Relaxed structures: P63/mmc Os(10-10) on I41/amd NbBO4(110)

2 cells of Os(10-10) on 1 of NbBO4(110), with [1-213] along [1-1-1]; the film is strained by +1.9% and +0.5% in the plane and −0.5% along its normal. The learned potential PET-MAD placed the film on the substrate, for up to three pairs of terminations. DFT then relaxed up to 6 Å on each side of the interface, with the rest of the substrate held and the rest of the film rigid, and the same atoms of each slab alone.

The strained slab of P63/mmc Os(10-10) alone (Os20), relaxed in r2SCAN+rVV10:
20
Lattice="5.1801 0 0 -2.2793 4.6517 0 0 0 23.04" pbc="T T F"
Os 0.719 1.172 6.587
Os 2.17 3.498 6.587
Os 3.312 1.172 7.217
Os -0.418 3.498 7.217
Os -0.004 0.009 8.791
Os 1.447 2.335 8.791
Os 2.584 0.01 9.558
Os 4.035 2.336 9.558
Os 0.72 1.172 11.15
Os 2.171 3.498 11.15
Os 3.31 1.172 11.902
Os -0.42 3.498 11.902
Os -0.005 0.009 13.501
Os 1.446 2.335 13.501
Os 2.587 0.008 14.277
Os -1.143 2.334 14.277
Os 0.726 1.176 15.836
Os 2.176 3.502 15.836
Os 3.31 1.178 16.476
Os -0.42 3.504 16.476
